Relaxed structures: amorphous Sb44As22Te34

A learned potential made each cell by melting and quenching, and DFT then relaxed it at 0 K.

A cell of the glass, with its volume free (22 As, 44 Sb and 34 Te atoms), relaxed in r2SCAN+rVV10:
100
Lattice="14.7734 0 0 0 14.7734 0 0 0 14.7734" pbc="T T T"
Sb 10.257 7.788 0.027
Te 13.108 7.916 0.042
Te 12.25 0.788 0.306
Sb 8.055 10.472 0.309
Te 6.6 7.389 0.582
Sb 2.891 12.833 0.929
Te 14.048 4.819 1.047
Te 13.857 11.876 1.088
As 5.62 1.225 1.312
As 1.729 1.284 1.427
Te 4.147 4.69 1.481
Te 10.161 5.601 1.829
Sb 4.404 10.535 1.898
Sb 11.691 13.424 2.139
As 6.679 11.981 2.173
As 3.692 2.285 2.492
Sb 14.422 2.516 2.648
Te 10.45 9.945 2.582
Te 9.334 1.953 2.744
Sb 13.381 8.853 2.756
Te 1.063 7.277 3.127
Sb 7.44 4.016 3.347
Sb 6.39 14.607 3.52
As 3.864 13.646 3.6
Sb 9.739 7.537 3.943
As 12.609 4.811 4.164
Sb 7.49 10.533 4.288
As 3.478 11.287 4.287
Sb 0.718 12.993 4.439
Te 12.997 14.337 4.578
Te 4.4 6.372 4.721
As 12.331 7.185 4.724
Sb 0.446 4.371 4.809
As 6.031 2.313 4.954
Te 8.955 12.858 5.104
As 2.484 0.168 5.181
Sb 10.16 1.248 5.361
Sb 1.821 8.661 5.472
As 14.23 10.031 5.657
Te 8.678 4.976 5.798
Sb 11.309 11.277 5.783
Sb 4.02 3.888 6.002
Sb 5.343 10.65 6.257
Sb 11.589 3.631 6.399
Sb 6.178 7.807 6.44
Te 14.248 2.357 6.736
Sb 7.924 2.358 6.864
Te 9.849 9.053 6.893
As 0.503 11.899 6.893
Sb 3.305 13.472 7.271
Te 0.961 6.727 7.432
Sb 13.264 8.135 7.401
Te 5.959 14.426 7.897
Sb 13.462 13.585 8.053
Sb 7.701 10.446 8.232
Sb 9.25 13.067 8.312
Sb 5.587 4.338 8.389
As 11.557 11.745 8.429
Sb 4.828 7.146 8.876
Te 2.052 0.352 9.15
Te 10.756 1.294 9.145
Te 12.484 5.345 9.084
Sb 0.121 3.853 9.245
As 9.194 6.784 9.269
Te 3.332 10.308 9.312
Sb 3.564 3.081 10.105
Te 13.883 9.681 10.137
Sb 5.664 12.53 10.115
Sb 7.889 1.379 10.302
As 8.542 4.618 10.284
Sb 7.147 8.281 10.283
Sb 0.036 12.431 10.333
Sb 1.677 8.477 10.589
Te 14.099 1.643 10.806
As 10.92 7.66 10.92
Sb 11 3.547 10.958
Te 8.249 13.422 11.132
As 5.332 1.655 11.477
Te 9.758 9.903 11.708
As 12.723 13.21 11.884
Sb 3.92 14.253 11.858
Te 14.566 5.628 11.964
Te 4.147 5.254 12.079
As 7.982 5.829 12.355
As 10.405 6.061 12.74
Te 9.089 1.884 12.913
As 1.076 9.332 13.106
Te 2.01 11.777 13.063
Sb 13.448 3.294 13.215
Te 5.876 10.812 13.166
As 5.2 8.176 13.31
Sb 11.941 11.01 13.312
Te 1.525 2.186 13.733
Sb 5.017 3.138 13.792
Sb 14.354 13.922 13.872
Sb 1.78 5.196 14.143
Sb 7.742 3.997 14.277
Te 9.811 12.662 14.338
Sb 5.336 13.807 14.473
Te 2.871 8.162 14.672

A cell of the glass, with its volume free (22 As, 44 Sb and 34 Te atoms), relaxed in r2SCAN+rVV10:
100
Lattice="14.7243 0 0 0 14.7243 0 0 0 14.7243" pbc="T T T"
Sb 13.419 5.655 0.071
Sb 8.741 10.922 0.149
Te 3.305 6.03 0.298
Sb 8.766 0.327 0.426
As 9.637 6.933 0.741
Sb 6.055 7.944 0.76
Sb 13.33 10.529 0.952
As 5.397 11.541 0.953
Sb 2.258 14.393 0.959
Te 11.497 3.215 1.088
Sb 2.236 9.42 1.287
Sb 7.223 3.693 1.375
Sb 4.28 3.821 1.714
As 8.385 8.768 1.82
Te 11.929 7.383 1.978
Sb 6.263 14.617 2.081
As 0.009 12.517 2.198
Sb 0.749 5.18 2.304
Sb 11.082 11.89 2.299
Te 0.053 1.718 2.377
As 4.682 9.635 2.38
As 9.055 5.317 2.562
As 1.563 7.543 3.102
Te 3.688 13.795 3.425
As 9.16 1.516 3.604
As 6.776 2.099 3.56
Te 7.605 12.6 3.603
Sb 12.467 0.947 3.725
Sb 1.56 10.944 3.723
As 12.998 13.003 3.878
As 14.476 8.882 4.081
Te 13.305 5.184 4.241
Sb 7.867 7.134 4.216
Te 5.184 5.514 4.261
Sb 2.261 2.7 4.511
As 10.109 3.342 5.044
Te 10.38 8.814 4.964
Sb 1.475 0.011 5.231
Sb 5.755 9.442 5.277
Sb 9.175 14.195 5.326
Sb 3.545 7.459 5.479
Sb 0.09 3.732 6.206
Sb 8.295 5.021 6.208
As 6.888 0.331 6.408
Te 13.539 1.169 6.397
Sb 0.144 7.651 6.443
Sb 13.008 10.995 6.404
Te 4.437 11.709 6.409
Te 4.278 2.627 6.619
Sb 8.799 10.406 6.707
Te 10.877 6.053 6.932
As 0.748 11.965 6.961
As 10.192 1.986 7.14
Sb 3.133 0.234 7.651
Te 7.098 8.408 7.742
Sb 7.683 2.372 7.996
Sb 1.641 9.64 7.995
Te 4.112 6.646 8.167
As 13.041 8.889 8.153
Te 11.624 12.804 8.233
Te 6.954 13.456 8.55
Sb 2.452 4.237 8.632
Sb 11.323 3.862 8.693
Sb 4.21 10.485 8.98
Sb 10.387 10.398 9.147
Te 1.041 1.417 9.306
Sb 0.024 12.474 9.53
Te 0.252 5.838 9.8
Sb 9.719 7.207 9.819
As 14.57 9.764 9.944
Sb 8.871 0.366 10.034
Sb 5.16 1.142 10.157
Te 9.087 4.508 10.356
Te 2.758 12.376 10.468
Te 8.045 11.16 10.692
Te 4.149 3.803 11.035
Sb 5.756 6.904 10.95
Sb 13.55 3.594 11.175
Te 12.207 7.339 11.249
Sb 2.644 1.373 11.827
As 7.201 1.329 11.912
Te 11.483 1.333 12.028
Te 3.702 8.534 11.964
As 9.392 13.039 12.011
Sb 8.12 8.223 12.093
Sb 1.972 6.129 12.292
As 11.772 5.18 12.585
Te 0.416 13.907 12.942
Te 13.131 11.637 13.033
As 7.359 13.888 13.157
Te 7.074 5.752 13.254
Te 10.77 9.629 13.379
Te 0.583 3.464 13.469
Te 0.143 7.877 13.554
Sb 9.531 2.767 13.755
As 6.347 10.072 13.784
Te 3.309 12.165 14.231
Sb 13.244 1.141 14.385
Te 4.316 1.585 14.51
Sb 11.211 13.592 14.706

A cell of the glass, with its volume free (22 As, 44 Sb and 34 Te atoms), relaxed in r2SCAN+rVV10:
100
Lattice="14.7672 0 0 0 14.7672 0 0 0 14.7672" pbc="T T T"
Te 9.849 1.423 0.016
Te 7.438 6.25 0.031
As 5.221 9.225 0.312
Sb 7.809 12.832 0.427
Sb 10.198 8.409 0.53
As 3.51 7.451 0.557
Te 10.706 12.309 0.802
As 13.695 1.049 0.911
Te 13.008 8.778 0.911
Sb 1.759 4.386 1.277
Te 0.905 11.051 1.501
Sb 2.259 13.566 1.493
Sb 13.943 6.221 1.617
Sb 9.229 4.551 1.654
Sb 5.255 5.739 1.702
Te 3.276 1.962 1.962
As 4.703 10.847 2.121
Sb 10.586 14.759 2.425
Sb 7.665 0.141 2.496
As 2.093 7.9 2.561
Sb 7.338 10.914 2.612
Sb 0.567 2.199 2.781
Te 10.015 6.967 2.967
Te 11.732 2.88 3.43
Te 7.294 3.93 3.616
As 2.431 5.628 3.596
Te 5.976 7.506 3.922
Te 13.766 13.8 3.9
Sb 3.782 9.301 4.162
Sb 11.84 10.107 4.154
Sb 12.847 5.753 4.311
As 7.222 12.995 4.37
Te 4.628 13.414 4.597
Sb 5.182 1.476 4.856
As 0.58 4.753 4.981
Te 13.931 8.411 4.955
Sb 9.254 2.196 5.17
Te 9.438 9.52 5.579
Sb 13.37 1.434 5.661
Sb 4.931 5.463 5.716
As 10.591 13.045 5.916
Sb 13.05 11.981 5.992
As 8.781 5.921 6.252
Te 2.962 2.175 6.536
As 11.004 0.558 6.646
Sb 1.88 13.638 6.613
Te 6.106 10.282 6.888
Te 1.432 10.819 6.967
Te 6.991 1.488 7.109
Te 3.236 7.309 7.084
Sb 0.674 6.11 7.304
Te 12.621 4.05 7.367
Sb 7.093 13.013 7.405
Sb 9.788 3.818 7.534
As 6.714 6.396 7.514
Sb 10.164 7.698 7.696
As 9.58 12.051 7.924
Te 14.481 14.696 8.096
Te 12.432 9.903 8.609
Sb 3.864 10.704 8.566
As 3.806 13.422 8.554
As 11.312 0.756 9.081
Sb 4.211 1.736 9.096
As 6.743 4.636 9.204
As 1.553 4.331 9.312
As 8.203 8.517 9.367
Sb 13.752 7.537 9.75
As 10.949 13.173 9.676
As 4.29 4.371 9.798
Sb 14.306 11.465 10.04
Sb 1.445 1.501 10.132
Sb 8.932 1.567 10.162
Sb 1.357 9.174 10.343
Te 6.567 13.19 10.293
Te 11.207 5.657 10.368
Te 2.419 13.438 10.797
Sb 7.682 6.432 11.022
Sb 10.026 9.635 11.012
Sb 5.978 10.279 11.109
Te 0.616 5.412 11.414
Te 12.673 2.033 11.744
Te 5.118 7.482 11.684
Sb 9.298 13.845 11.697
Sb 10.183 3.451 11.994
Sb 4.78 0.337 12.182
As 10.523 7.375 12.427
Sb 4.555 4.323 12.531
Sb 13.302 8.139 12.6
Te 12.922 10.981 12.578
Te 2.652 2.213 12.864
As 1.329 8.499 12.912
Te 6.68 2.516 13.01
Te 8.062 10.1 13.104
Sb 4.103 10.887 13.276
Sb 11.636 14.441 13.411
Sb 1.074 11.074 13.461
Sb 14.123 3.105 13.975
Te 0.529 14.382 14.155
Te 12.135 4.992 14.617
Sb 4.742 13.345 14.63

A cell of the glass, with its volume free (22 As, 44 Sb and 34 Te atoms), relaxed in r2SCAN+rVV10:
100
Lattice="14.7828 0 0 0 14.7828 0 0 0 14.7828" pbc="T T T"
Sb 7.254 6.961 0.287
Te 12.874 2.636 0.67
Te 4.114 11.67 0.687
Sb 9.849 14.354 0.678
Te 1.766 0.935 0.769
Sb 2.199 9.477 0.786
As 5.875 0.887 1.046
Sb 0.244 6.83 1.024
Te 8.394 9.524 0.99
Sb 3.955 2.703 1.332
As 1.683 4.693 1.751
Te 10.608 5.638 1.994
Te 0.216 10.859 2.347
Sb 7.512 2.527 2.44
Sb 11.07 8.455 2.542
As 7.382 12.953 2.519
Sb 12.209 14.642 2.473
Sb 0.186 2.597 2.608
As 6.021 4.833 2.583
Te 3.542 8.28 3.052
Sb 6.639 10.402 3.137
Sb 2.144 12.754 3.194
Te 11.384 11.995 3.466
Te 13.747 7.487 3.571
Sb 12.596 4.864 3.94
As 7.745 6.195 3.887
Te 10.795 1.659 4.145
As 5.688 13.701 4.135
As 3.948 2.197 4.184
Sb 2.249 5.744 4.158
As 9.111 12.968 4.344
As 4.62 4.516 4.633
Sb 6.4 1.391 4.887
Te 0.234 13.895 4.975
As 3.431 11.444 5.202
Te 6.035 7.577 5.339
Sb 1.856 9.301 5.342
As 8.175 10.93 5.36
Te 10.276 8.241 5.584
Te 0.628 3.612 5.811
Te 8.389 4.536 5.84
As 6.454 12.498 6.228
Sb 12.275 0.816 6.398
Sb 13.031 9.756 6.403
Sb 11.396 5.822 6.502
Sb 2.54 1.678 6.635
Sb 1.989 12.911 7.017
Te 13.938 7.155 7.205
Te 10.856 13.263 7.265
Te 3.296 7.979 7.422
Sb 8.105 14.182 7.673
Sb 3.964 3.951 7.847
Sb 6.689 5.853 7.808
Te 10.749 2.549 7.983
Te 0.581 10.651 7.991
Sb 5.161 9.942 8.346
Te 4.885 14.705 8.454
Sb 14.534 3.988 8.731
Sb 8.468 7.995 8.796
Sb 11.356 10.123 8.779
Te 0.654 1.301 9.004
Te 7.925 11.931 9.369
Te 7.861 3.952 9.824
Sb 2.177 5.16 9.834
Sb 10.095 5.802 9.804
Sb 5.137 2.337 9.916
As 3.58 11.504 9.951
Sb 11.998 1.017 10.075
Te 12.842 12.181 10.138
Sb 12.485 7.901 10.167
As 5.073 8.153 10.398
Sb 0.398 8.735 10.843
Sb 5.476 13.18 10.868
As 9.588 0.559 11.197
As 7.369 8.666 11.215
Sb 2.553 2.626 11.29
Te 12.8 3.526 11.313
Sb 1.21 13.545 11.334
As 3.551 9.712 11.67
Sb 9.717 12.692 11.668
As 13.678 10.607 12.155
Sb 10.652 8.893 12.325
As 13.962 0.182 12.438
As 7.526 6.517 12.432
As 9.958 6.312 12.47
Te 0.498 6.472 12.633
Te 3.501 14.502 12.691
Sb 0.109 2.55 13.228
Sb 6.303 1.66 13.277
Te 4.396 3.898 13.27
As 0.765 11.717 13.283
Sb 10.542 1.602 13.464
Sb 5.527 10.229 13.461
Te 7.625 13.141 13.54
Te 8.45 3.447 13.896
Te 11.514 12.394 14.212
Te 4.611 7.634 14.258
Sb 12.721 5.793 14.434
Te 12.426 8.671 14.56
Sb 14.112 13.509 14.686

A cell of the glass, with its volume free (22 As, 44 Sb and 34 Te atoms), relaxed in r2SCAN+rVV10:
100
Lattice="14.7021 0 0 0 14.7021 0 0 0 14.7021" pbc="T T T"
Sb 3.133 7.254 0.035
Te 11.549 5.544 0.152
Sb 12.18 2.64 0.592
Te 12.228 14.17 0.607
Te 0.952 1.558 0.672
As 11.527 10.428 0.688
As 1.431 11.506 0.661
As 3.873 12.023 0.811
Sb 5.689 8.432 0.933
As 3.44 1.054 1.315
Sb 7.609 1.54 1.348
Sb 9.101 5.44 1.547
Sb 5.932 3.919 1.554
As 13.43 9.113 1.645
Te 7.248 12.29 1.663
As 0.567 5.369 2.212
As 1.875 9.575 2.215
As 3.031 5.663 2.351
As 4.302 10.169 2.506
Sb 9.909 2.858 2.613
As 1.007 13.101 2.608
Sb 8.274 9.87 2.656
As 3.433 13.642 2.654
Sb 14.294 2.841 2.779
Sb 12.819 6.701 2.808
Sb 9.964 13.748 2.967
Sb 3.881 2.869 3.299
Sb 10.835 11.021 3.255
Te 10.008 7.156 3.735
Te 6.115 6.852 4.098
Sb 3.406 7.59 4.246
Te 5.764 0.975 4.337
Te 1.289 11.093 4.327
Te 12.42 14.668 4.372
Sb 7.646 3.049 4.862
Te 14.232 7.783 5.136
Sb 7.93 13.678 5.266
Te 1.972 0.221 5.454
Sb 7.881 9.139 5.475
Sb 12.089 3.971 5.587
Te 1.283 4.317 5.698
Sb 3.897 12.796 5.868
Sb 12.158 9.481 6.117
Te 9.759 5.47 6.249
As 9.012 1.25 6.299
Sb 5.419 4.693 6.339
Te 5.438 9.964 6.606
Te 9.355 11.471 6.566
Sb 2.908 6.264 6.87
Sb 12.42 14.016 7.102
Te 13.826 11.452 7.297
Sb 13.87 5.442 7.384
As 5.94 13.867 7.363
Sb 0.267 0.714 7.641
Sb 1.608 9.078 7.634
As 11.622 2.351 7.73
As 2.5 11.854 8.016
Te 4.327 2.656 8.237
Te 6.851 6.367 8.2
Te 11.969 7.987 8.515
Sb 6.93 11.672 8.473
Sb 7.602 1.326 8.562
Te 9.562 3.708 8.685
As 13.439 3.332 9.101
Te 9.471 13.979 9.094
Sb 2.278 4.248 9.527
Sb 1.051 13.48 9.622
Sb 3.928 8.641 9.697
Sb 14.342 8.942 9.83
Te 4.283 11.558 9.909
Sb 6.323 4.514 10.29
Sb 3.293 0.47 10.507
Sb 9.146 10.122 10.737
As 4.053 5.788 10.867
Te 10.187 6.203 11.013
Te 13.048 0.3 11.086
Te 0.057 6.306 11.069
Sb 6.752 8.497 11.118
Sb 11.204 12.776 11.184
Sb 12.555 4.48 11.333
Te 1.686 2.447 11.686
Te 7.187 13.744 11.692
Te 2.474 8.989 12.074
Sb 11.125 8.616 12.183
Te 10.306 1.939 12.359
Te 13.419 11.155 12.487
As 5.682 2.092 12.558
Sb 7.444 6.063 12.614
Te 3.323 13.768 13.049
As 4.694 5.602 13.245
Te 5.765 10.173 13.287
Sb 14.301 13.684 13.346
Sb 9.682 14.015 13.412
Sb 8.536 11.061 13.535
Sb 8.02 3.019 13.599
As 5.719 14.617 13.727
Te 14.374 8.234 14.066
As 4.264 3.34 14.158
Te 0.411 5.43 14.294
As 9.77 8.84 14.557

A cell of the glass, with its volume free (22 As, 44 Sb and 34 Te atoms), relaxed in r2SCAN+rVV10:
100
Lattice="14.7864 0 0 0 14.7864 0 0 0 14.7864" pbc="T T T"
Te 8.763 2.03 0.32
As 8.365 12.435 0.341
Sb 14.342 14.418 0.264
Sb 4.739 0.762 0.371
As 5.245 10.925 0.433
Sb 3.004 9.351 0.517
Te 1.229 5.968 0.971
Sb 10.272 14.448 0.998
Sb 6.823 8.902 1.326
Sb 14.767 3.292 1.541
As 9.422 10.548 1.531
Te 3.01 13.832 1.821
Te 11.904 11.712 1.947
Sb 3.705 5.076 2.104
Sb 12.753 7.127 2.076
Sb 10.238 3.551 2.235
Sb 8.546 6.088 2.312
Sb 1.123 10.767 2.27
Te 5.667 2.257 2.613
As 4.828 11.994 2.641
Te 4.435 7.777 2.698
Te 12.413 1.053 2.912
Sb 7.086 13.513 2.899
As 14.105 5.137 3.387
As 14.497 8.765 3.45
As 1.539 2.518 3.677
Te 10.625 7.23 3.941
Sb 8.719 11.365 4.026
Sb 3.788 1.144 4.401
As 6.373 10.096 4.409
Sb 12.591 10.43 4.414
Sb 10.32 0.063 4.649
Te 8.761 2.458 4.59
Sb 2.3 4.893 4.663
Te 7.099 5.583 4.827
Te 14.277 12.706 4.832
As 13.078 4.017 5.327
Sb 14.454 1.644 5.509
Sb 3.218 12.45 5.583
Sb 1.493 10.113 5.741
Te 6.834 14.08 5.755
Te 4.241 3.344 6.171
Te 3.228 7.845 6.228
Sb 6.591 8.023 6.163
Sb 10.604 3.732 6.513
Sb 5.746 11.573 6.62
Te 9.253 8.758 6.941
Sb 11.741 1.126 6.976
Te 12.679 7.695 7.014
Sb 14.563 5.435 7.239
As 2.433 13.907 7.671
Sb 14.596 13.024 7.831
Te 1.185 2.596 7.899
Sb 5.027 0.856 8.211
As 0.566 10.484 8.196
Te 11.671 11.408 8.257
Te 7.477 2.148 8.915
As 5.247 5.378 8.873
Sb 9.133 6.259 8.879
Te 12.669 4.39 9.13
Sb 3.546 7.495 9.094
Sb 8.752 14.459 9.269
As 6.236 8.995 9.395
Sb 8.704 10.089 9.409
As 2.773 10.566 9.379
As 11.181 0.632 9.479
As 13.88 2.026 9.499
Sb 12.61 9.016 9.538
Sb 5.633 13.093 9.657
Te 0.939 6.522 9.775
As 2.985 12.962 9.874
As 6.867 6.747 10.211
Te 3.468 1.854 10.426
As 10.195 8.123 10.544
Sb 11.674 12.887 10.755
Te 14.469 12.968 10.938
Te 9.281 4.29 11.242
Sb 4.384 4.359 11.197
Sb 1.299 9.801 11.489
Te 5.389 10.159 11.582
As 14.451 2.541 11.881
As 8.721 14.231 11.986
Te 6.092 14.243 12.214
Te 3.309 7.854 12.329
Sb 6.87 3.339 12.364
Sb 11.862 2.042 12.598
Sb 11.446 6.114 12.572
Sb 8.614 11.566 12.578
Sb 1.096 0.391 12.657
Sb 1.141 5.858 12.684
Te 11.287 10.622 12.678
Te 13.847 7.728 13.245
Sb 7.439 7.745 13.437
Te 2.3 11.658 13.402
As 12.034 14.389 13.692
Te 2.661 2.442 14.286
Te 6.377 5.32 14.409
Te 12.257 4.102 14.585
Te 10.071 7.492 14.594
Sb 14.423 11.506 14.692
